Relaxed structures: P42/mnm Ti2N(110) on Fm-3m MgO(100)

3 cells of Ti2N(110) on 7 of MgO(100), with [001] along [011]; the film is strained by −1.0% and −2.1% in the plane and +1.0% along its normal. The learned potential PET-MAD placed the film on the substrate, for up to three pairs of terminations. DFT then relaxed up to 6 Å on each side of the interface, with the rest of the substrate held and the rest of the film rigid, and the same atoms of each slab alone.

The strained slab of P42/mnm Ti2N(110) alone (24 N and 48 Ti atoms), relaxed in r2SCAN+rVV10:
72
Lattice="2.9591 0 0 0 20.7135 0 0 0 25.6" pbc="T T F"
Ti 1.486 3.091 6.539
Ti 1.486 9.996 6.539
Ti 1.486 16.9 6.539
Ti 1.486 6.543 7.043
Ti 1.486 13.447 7.043
Ti 1.486 20.352 7.043
N 0.006 6.543 8.376
N 0.006 13.448 8.376
N 0.006 20.352 8.376
Ti 0.006 1.686 8.462
N 1.486 3.091 8.523
Ti 0.006 4.497 8.463
Ti 0.006 8.59 8.462
N 1.486 9.996 8.523
Ti 0.006 11.401 8.463
Ti 0.006 15.495 8.462
N 1.486 16.9 8.523
Ti 0.006 18.306 8.463
Ti 1.486 6.544 9.872
Ti 1.486 13.448 9.872
Ti 1.486 20.353 9.872
Ti 1.486 3.091 10.553
Ti 1.486 9.995 10.553
Ti 1.486 16.9 10.553
Ti 0.006 1.038 11.965
N 0.007 3.091 11.965
Ti 0.007 5.144 11.965
N 1.486 6.543 11.965
Ti 0.006 7.943 11.965
N 0.007 9.995 11.965
Ti 0.007 12.048 11.965
N 1.486 13.448 11.965
Ti 0.006 14.847 11.965
N 0.007 16.9 11.965
Ti 0.007 18.953 11.965
N 1.486 20.352 11.965
Ti 1.486 3.091 13.402
Ti 1.486 9.996 13.402
Ti 1.486 16.9 13.402
Ti 1.486 6.543 14.051
Ti 1.486 13.448 14.051
Ti 1.486 20.352 14.051
Ti 0.006 1.681 15.455
N 1.485 3.088 15.474
Ti 0.006 4.493 15.454
N 0.007 6.539 15.462
Ti 0.006 8.586 15.455
N 1.485 9.993 15.474
Ti 0.006 11.398 15.454
N 0.007 13.443 15.462
Ti 0.006 15.49 15.455
N 1.485 16.897 15.474
Ti 0.006 18.302 15.454
N 0.007 20.347 15.462
Ti 1.486 6.539 16.902
Ti 1.486 13.444 16.902
Ti 1.486 20.348 16.902
Ti 1.486 3.088 17.558
Ti 1.486 9.992 17.558
Ti 1.486 16.897 17.558
Ti 0.005 1.045 18.854
N 0.004 3.084 18.867
Ti 0.006 5.126 18.852
Ti 0.005 7.949 18.854
N 0.004 9.989 18.867
Ti 0.006 12.03 18.852
Ti 0.005 14.854 18.854
N 0.004 16.893 18.867
Ti 0.006 18.935 18.852
N 1.483 6.538 19.078
N 1.483 13.443 19.078
N 1.483 20.347 19.078

The interface (63 Mg, 24 N, 63 O and 48 Ti atoms), relaxed in r2SCAN+rVV10:
198
Lattice="2.9591 0 0 0 20.7135 0 0 0 46.08" pbc="T T F"
Mg 2.956 0 6.985
O 1.477 1.479 6.969
Mg 2.956 2.959 6.985
O 1.477 4.438 6.969
Mg 2.956 5.918 6.985
O 1.477 7.397 6.969
Mg 2.956 8.877 6.985
O 1.477 10.356 6.969
Mg 2.956 11.836 6.985
O 1.477 13.316 6.969
Mg 2.956 14.795 6.985
O 1.477 16.275 6.969
Mg 2.956 17.754 6.985
O 1.477 19.234 6.969
O 2.956 0 9.092
Mg 1.477 1.479 9.073
O 2.956 2.958 9.092
Mg 1.477 4.439 9.073
O 2.956 5.918 9.092
Mg 1.477 7.397 9.073
O 2.956 8.877 9.092
Mg 1.477 10.357 9.073
O 2.956 11.836 9.092
Mg 1.477 13.316 9.073
O 2.956 14.795 9.092
Mg 1.477 16.275 9.073
O 2.956 17.754 9.092
Mg 1.477 19.234 9.073
Mg 2.957 0 11.167
O 1.478 1.479 11.185
Mg 2.957 2.959 11.167
O 1.478 4.438 11.185
Mg 2.957 5.918 11.167
O 1.478 7.397 11.185
Mg 2.957 8.877 11.167
O 1.478 10.356 11.185
Mg 2.957 11.836 11.167
O 1.478 13.315 11.185
Mg 2.957 14.795 11.167
O 1.478 16.274 11.185
Mg 2.957 17.754 11.167
O 1.478 19.233 11.185
O 0 0 13.267
Mg 1.48 1.48 13.267
O 0 2.959 13.267
Mg 1.48 4.439 13.267
O 0 5.918 13.267
Mg 1.48 7.398 13.267
O 0 8.877 13.267
Mg 1.48 10.357 13.267
O 0 11.836 13.267
Mg 1.48 13.316 13.267
O 0 14.795 13.267
Mg 1.48 16.275 13.267
O 0 17.754 13.267
Mg 1.48 19.234 13.267
Mg 0 0 15.36
O 1.48 1.48 15.36
Mg 0 2.959 15.36
O 1.48 4.439 15.36
Mg 0 5.918 15.36
O 1.48 7.398 15.36
Mg 0 8.877 15.36
O 1.48 10.357 15.36
Mg 0 11.836 15.36
O 1.48 13.316 15.36
Mg 0 14.795 15.36
O 1.48 16.275 15.36
Mg 0 17.754 15.36
O 1.48 19.234 15.36
O 0 0 17.452
Mg 1.48 1.48 17.452
O 0 2.959 17.452
Mg 1.48 4.439 17.452
O 0 5.918 17.452
Mg 1.48 7.398 17.452
O 0 8.877 17.452
Mg 1.48 10.357 17.452
O 0 11.836 17.452
Mg 1.48 13.316 17.452
O 0 14.795 17.452
Mg 1.48 16.275 17.452
O 0 17.754 17.452
Mg 1.48 19.234 17.452
O 1.48 10.348 19.542
Mg 0.001 11.824 19.524
O 1.48 13.301 19.495
Mg 0.001 14.795 19.491
O 1.48 16.29 19.495
Mg 0.001 17.767 19.524
O 1.48 19.242 19.542
Mg 0.001 -0.001 19.572
O 1.48 1.478 19.596
Mg 0.001 2.964 19.61
O 1.48 4.439 19.603
Mg 0.001 5.913 19.61
O 1.48 7.4 19.596
Mg 0.001 8.878 19.572
Mg 1.481 13.351 21.538
O 0.001 14.796 21.498
Mg 1.481 16.24 21.538
Mg 1.481 10.381 21.646
O 0.001 11.832 21.606
O 0.001 17.759 21.606
Mg 1.481 19.21 21.646
Mg 1.481 1.434 21.726
Mg 1.481 7.443 21.726
O 0.001 8.95 21.708
O 0.001 20.641 21.708
O 0.001 2.955 21.756
Mg 1.481 4.439 21.772
O 0.001 5.922 21.756
O 1.481 13.403 23.545
O 1.481 16.188 23.544
Mg 0.002 12.065 23.647
Mg 0.001 14.796 23.634
Mg 0.002 17.526 23.647
O 1.481 1.349 23.753
O 1.481 7.528 23.753
Mg 0.002 2.769 23.901
Mg 0.002 6.109 23.901
Mg 0.002 8.939 23.931
O 1.482 10.549 23.948
O 1.482 19.042 23.948
Mg 0.002 20.652 23.931
O 1.482 4.439 23.956
Ti 1.484 4.44 25.942
Ti 1.484 11.026 25.941
Ti 1.484 18.566 25.941
N 1.486 14.797 27.066
Ti 0.006 13.406 27.203
Ti 0.006 16.187 27.203
N 1.485 1.028 27.313
Ti 0.006 2.375 27.287
Ti 0.006 6.506 27.284
N 1.485 7.853 27.312
N 0.005 11.319 27.334
N 0.005 18.275 27.334
N 0.005 4.441 27.364
Ti 0.006 9.232 27.462
Ti 0.006 20.362 27.46
Ti 1.485 4.441 28.749
Ti 1.485 11.392 28.72
Ti 1.485 18.203 28.72
Ti 1.486 14.796 29.312
Ti 1.486 1.048 29.441
Ti 1.486 7.831 29.441
N 0.006 0.991 30.846
N 1.486 4.44 30.833
N 0.006 7.888 30.846
Ti 0.006 9.95 30.794
N 1.486 11.352 30.811
Ti 0.006 12.759 30.831
N 0.006 14.796 30.778
Ti 0.006 16.834 30.831
N 1.486 18.241 30.811
Ti 0.006 19.643 30.794
Ti 0.006 3.043 30.855
Ti 0.006 5.836 30.856
Ti 1.486 0.988 32.259
Ti 1.486 7.892 32.259
Ti 1.486 14.797 32.259
Ti 1.486 4.44 32.908
Ti 1.486 11.344 32.908
Ti 1.486 18.249 32.908
N 1.485 0.985 34.331
Ti 0.006 2.385 34.321
N 0.006 4.435 34.323
Ti 0.006 6.488 34.326
N 1.485 7.89 34.331
Ti 0.006 9.29 34.321
N 0.006 11.339 34.323
Ti 0.006 13.392 34.326
N 1.485 14.794 34.331
Ti 0.006 16.194 34.321
N 0.006 18.244 34.323
Ti 0.006 20.297 34.326
Ti 1.485 4.436 35.747
Ti 1.485 11.341 35.747
Ti 1.485 18.245 35.747
Ti 1.485 0.986 36.412
Ti 1.485 7.891 36.412
Ti 1.485 14.795 36.412
Ti 0.006 3.057 37.798
Ti 0.006 5.814 37.786
Ti 0.006 9.961 37.798
Ti 0.006 12.719 37.786
Ti 0.006 16.866 37.798
Ti 0.006 19.623 37.786
N 0.006 0.984 37.855
N 1.486 4.434 37.889
N 0.006 7.889 37.855
N 1.486 11.338 37.889
N 0.006 14.793 37.855
N 1.486 18.243 37.889
Ti 1.486 0.976 39.181
Ti 1.486 7.88 39.181
Ti 1.486 14.785 39.181

The strained slab of P42/mnm Ti2N(110) alone (24 N and 48 Ti atoms), relaxed in r2SCAN+rVV10:
72
Lattice="2.9591 0 0 0 20.7135 0 0 0 26.88" pbc="T T F"
Ti 1.488 4.444 6.873
Ti 1.488 11.348 6.873
Ti 1.488 18.253 6.872
N 1.488 0.993 8.112
N 1.488 7.897 8.111
N 1.488 14.802 8.111
Ti 0.009 2.361 8.176
N 0.009 4.445 8.197
Ti 0.009 6.528 8.172
Ti 0.009 9.266 8.176
N 0.009 11.349 8.197
Ti 0.009 13.432 8.172
Ti 0.009 16.17 8.176
N 0.009 18.254 8.197
Ti 0.009 20.337 8.172
Ti 1.488 4.446 9.607
Ti 1.488 11.35 9.607
Ti 1.488 18.255 9.607
Ti 1.488 0.99 10.266
Ti 1.488 7.895 10.266
Ti 1.488 14.799 10.266
N 0.009 0.991 11.687
Ti 0.009 3.041 11.686
N 1.488 4.444 11.685
Ti 0.009 5.847 11.688
N 0.009 7.896 11.687
Ti 0.009 9.945 11.687
N 1.488 11.348 11.685
Ti 0.009 12.751 11.688
N 0.009 14.8 11.687
Ti 0.009 16.849 11.687
N 1.488 18.253 11.685
Ti 0.009 19.656 11.688
Ti 1.488 0.992 13.118
Ti 1.488 7.896 13.118
Ti 1.488 14.801 13.118
Ti 1.488 4.444 13.768
Ti 1.488 11.348 13.768
Ti 1.488 18.253 13.768
N 1.488 0.989 15.191
Ti 0.009 2.389 15.181
N 0.009 4.439 15.183
Ti 0.008 6.492 15.186
N 1.488 7.894 15.191
Ti 0.009 9.294 15.181
N 0.009 11.343 15.183
Ti 0.008 13.396 15.186
N 1.488 14.798 15.191
Ti 0.009 16.198 15.181
N 0.009 18.248 15.183
Ti 0.008 20.301 15.186
Ti 1.488 4.441 16.607
Ti 1.488 11.345 16.607
Ti 1.488 18.25 16.607
Ti 1.488 0.99 17.272
Ti 1.488 7.895 17.272
Ti 1.488 14.799 17.272
Ti 0.009 5.818 18.646
Ti 0.009 12.723 18.646
Ti 0.009 19.627 18.646
N 0.008 0.988 18.714
Ti 0.009 3.061 18.658
N 1.488 4.438 18.749
N 0.008 7.893 18.714
Ti 0.009 9.966 18.658
N 1.488 11.342 18.749
N 0.008 14.797 18.714
Ti 0.009 16.87 18.658
N 1.488 18.247 18.749
Ti 1.488 0.98 20.04
Ti 1.488 7.885 20.04
Ti 1.488 14.789 20.04

The interface (63 Mg, 24 N, 63 O and 48 Ti atoms), relaxed in r2SCAN+rVV10:
198
Lattice="2.9591 0 0 0 20.7135 0 0 0 44.8" pbc="T T F"
Mg 2.956 0 6.666
O 1.477 1.479 6.65
Mg 2.956 2.959 6.666
O 1.477 4.438 6.65
Mg 2.956 5.918 6.666
O 1.477 7.397 6.65
Mg 2.956 8.877 6.666
O 1.477 10.356 6.65
Mg 2.956 11.836 6.666
O 1.477 13.316 6.65
Mg 2.956 14.795 6.666
O 1.477 16.275 6.65
Mg 2.956 17.754 6.666
O 1.477 19.234 6.65
O 2.956 0 8.773
Mg 1.477 1.479 8.754
O 2.956 2.958 8.773
Mg 1.477 4.439 8.754
O 2.956 5.918 8.773
Mg 1.477 7.397 8.754
O 2.956 8.877 8.773
Mg 1.477 10.357 8.754
O 2.956 11.836 8.773
Mg 1.477 13.316 8.754
O 2.956 14.795 8.773
Mg 1.477 16.275 8.754
O 2.956 17.754 8.773
Mg 1.477 19.234 8.754
Mg 2.957 0 10.849
Mg 2.957 2.959 10.849
Mg 2.957 5.918 10.849
Mg 2.957 8.877 10.849
Mg 2.957 11.836 10.849
Mg 2.957 14.795 10.849
Mg 2.957 17.754 10.849
O 1.478 1.479 10.866
O 1.478 4.438 10.866
O 1.478 7.397 10.866
O 1.478 10.356 10.866
O 1.478 13.315 10.866
O 1.478 16.274 10.866
O 1.478 19.233 10.866
O 0 0 12.949
Mg 1.48 1.48 12.949
O 0 2.959 12.949
Mg 1.48 4.439 12.949
O 0 5.918 12.949
Mg 1.48 7.398 12.949
O 0 8.877 12.949
Mg 1.48 10.357 12.949
O 0 11.836 12.949
Mg 1.48 13.316 12.949
O 0 14.795 12.949
Mg 1.48 16.275 12.949
O 0 17.754 12.949
Mg 1.48 19.234 12.949
Mg 0 0 15.041
O 1.48 1.48 15.041
Mg 0 2.959 15.041
O 1.48 4.439 15.041
Mg 0 5.918 15.041
O 1.48 7.398 15.041
Mg 0 8.877 15.041
O 1.48 10.357 15.041
Mg 0 11.836 15.041
O 1.48 13.316 15.041
Mg 0 14.795 15.041
O 1.48 16.275 15.041
Mg 0 17.754 15.041
O 1.48 19.234 15.041
O 0 0 17.134
Mg 1.48 1.48 17.134
O 0 2.959 17.134
Mg 1.48 4.439 17.134
O 0 5.918 17.134
Mg 1.48 7.398 17.134
O 0 8.877 17.134
Mg 1.48 10.357 17.134
O 0 11.836 17.134
Mg 1.48 13.316 17.134
O 0 14.795 17.134
Mg 1.48 16.275 17.134
O 0 17.754 17.134
Mg 1.48 19.234 17.134
Mg 0.001 0.011 19.148
O 1.48 19.23 19.138
O 1.48 1.5 19.181
Mg 0.001 2.968 19.225
Mg 0.001 14.785 19.233
O 1.48 16.252 19.19
Mg 0.001 17.741 19.153
O 1.48 4.447 19.276
Mg 0.001 5.909 19.291
O 1.48 7.391 19.331
Mg 0.001 8.875 19.329
O 1.48 10.362 19.336
Mg 0.001 11.841 19.297
O 1.48 13.306 19.286
Mg 1.481 19.235 21.127
Mg 1.481 1.429 21.229
Mg 1.481 16.327 21.244
O 0.002 17.756 21.165
O 0.002 20.708 21.151
O 0.002 2.896 21.336
Mg 1.481 4.368 21.422
Mg 1.481 13.378 21.437
O 0.002 14.858 21.357
O 0.001 5.846 21.505
Mg 1.481 7.322 21.49
O 0.001 8.87 21.497
Mg 1.481 10.417 21.497
O 0.002 11.899 21.519
O 1.482 19.243 23.099
Mg 0.002 17.915 23.201
Mg 0.002 20.575 23.18
O 1.482 1.243 23.337
Mg 0.003 2.664 23.423
Mg 0.002 15.084 23.441
O 1.482 16.522 23.375
Mg 0.002 8.861 23.534
O 1.482 4.119 23.577
O 1.482 7.305 23.636
O 1.482 10.413 23.639
O 1.482 13.62 23.594
Mg 0.002 5.655 23.769
Mg 0.003 12.061 23.781
N 0.003 2.122 25.613
N 0.003 8.85 25.648
N 0.003 15.566 25.618
Ti 1.483 0.682 25.699
Ti 1.483 17.004 25.706
Ti 1.483 3.499 25.841
N 1.484 5.504 25.83
Ti 1.483 7.468 25.768
Ti 1.483 10.226 25.779
N 1.483 12.189 25.826
Ti 1.483 14.186 25.828
N 1.483 19.149 25.836
Ti 0.004 19.208 27.031
Ti 0.004 5.495 27.17
Ti 0.004 12.202 27.174
Ti 0.004 1.932 27.777
Ti 0.004 8.837 27.824
Ti 0.004 15.724 27.783
N 1.483 1.93 29.232
Ti 1.483 3.983 29.212
N 1.483 8.836 29.247
Ti 1.483 13.689 29.223
N 1.483 15.741 29.234
N 0.004 19.192 29.197
N 0.004 5.388 29.265
Ti 1.483 6.795 29.295
Ti 1.484 10.877 29.287
N 0.004 12.282 29.269
Ti 1.484 17.792 29.26
Ti 1.483 20.593 29.256
Ti 0.004 1.931 30.675
Ti 0.004 8.835 30.675
Ti 0.004 15.74 30.675
Ti 0.004 5.383 31.324
Ti 0.004 12.287 31.324
Ti 0.004 19.192 31.324
Ti 1.484 0.531 32.761
N 0.004 1.93 32.762
Ti 1.483 3.33 32.762
N 1.483 5.383 32.761
Ti 1.484 7.436 32.761
N 0.004 8.835 32.762
Ti 1.483 10.235 32.762
N 1.483 12.287 32.761
Ti 1.484 14.34 32.761
N 0.004 15.739 32.762
Ti 1.483 17.139 32.762
N 1.483 19.192 32.761
Ti 0.003 5.384 34.161
Ti 0.003 12.288 34.161
Ti 0.003 19.193 34.161
Ti 0.003 1.932 34.849
Ti 0.003 8.836 34.849
Ti 0.003 15.741 34.849
Ti 1.484 3.976 36.221
N 0.003 5.381 36.196
Ti 1.483 6.785 36.217
Ti 1.484 10.881 36.221
N 0.003 12.286 36.196
Ti 1.483 13.689 36.217
Ti 1.484 17.785 36.221
N 0.003 19.19 36.196
Ti 1.483 20.594 36.217
N 1.483 1.927 36.345
N 1.483 8.832 36.345
N 1.483 15.736 36.345
Ti 0.003 1.926 37.694
Ti 0.003 8.83 37.694
Ti 0.003 15.735 37.694
Ti 2.959 5.38 38.205
Ti 2.959 12.284 38.205
Ti 2.959 19.189 38.205

The strained slab of P42/mnm Ti2N(110) alone (24 N and 48 Ti atoms), relaxed in r2SCAN+rVV10:
72
Lattice="2.9591 0 0 0 20.7135 0 0 0 25.6" pbc="T T F"
N 0.006 1.926 6.468
N 0.006 8.831 6.468
N 0.006 15.735 6.468
Ti 1.486 0.513 6.7
Ti 1.486 3.339 6.7
N 1.486 5.378 6.69
Ti 1.486 7.418 6.7
Ti 1.486 10.243 6.7
N 1.486 12.283 6.69
Ti 1.486 14.322 6.7
Ti 1.486 17.148 6.7
N 1.486 19.187 6.69
Ti 0.006 5.379 8.01
Ti 0.006 12.283 8.01
Ti 0.006 19.188 8.01
Ti 0.006 1.925 8.672
Ti 0.006 8.83 8.672
Ti 0.006 15.735 8.672
N 1.486 1.926 10.116
Ti 1.486 3.974 10.117
N 0.006 5.378 10.12
Ti 1.486 6.783 10.118
N 1.486 8.83 10.116
Ti 1.486 10.878 10.117
N 0.006 12.283 10.12
Ti 1.486 13.687 10.117
N 1.486 15.735 10.116
Ti 1.486 17.783 10.117
N 0.006 19.187 10.12
Ti 1.486 20.592 10.118
Ti 0.006 1.926 11.55
Ti 0.006 8.831 11.55
Ti 0.006 15.735 11.55
Ti 0.006 5.378 12.2
Ti 0.006 12.283 12.2
Ti 0.006 19.187 12.2
Ti 1.486 0.526 13.636
N 0.006 1.926 13.637
Ti 1.486 3.325 13.637
N 1.486 5.378 13.637
Ti 1.486 7.431 13.636
N 0.006 8.83 13.637
Ti 1.486 10.23 13.637
N 1.486 12.283 13.637
Ti 1.486 14.335 13.636
N 0.006 15.735 13.637
Ti 1.486 17.134 13.637
N 1.486 19.187 13.637
Ti 0.006 5.379 15.037
Ti 0.006 12.283 15.037
Ti 0.006 19.188 15.037
Ti 0.005 1.927 15.725
Ti 0.005 8.832 15.725
Ti 0.005 15.736 15.725
Ti 1.486 3.971 17.096
N 0.005 5.376 17.071
Ti 1.485 6.78 17.092
Ti 1.486 10.876 17.096
N 0.005 12.281 17.071
Ti 1.485 13.685 17.092
Ti 1.486 17.78 17.096
N 0.005 19.185 17.071
Ti 1.485 20.589 17.092
N 1.485 1.922 17.22
N 1.485 8.827 17.22
N 1.485 15.731 17.22
Ti 0.005 1.921 18.569
Ti 0.005 8.825 18.569
Ti 0.005 15.73 18.569
Ti 0.002 5.375 19.08
Ti 0.002 12.279 19.08
Ti 0.002 19.184 19.08
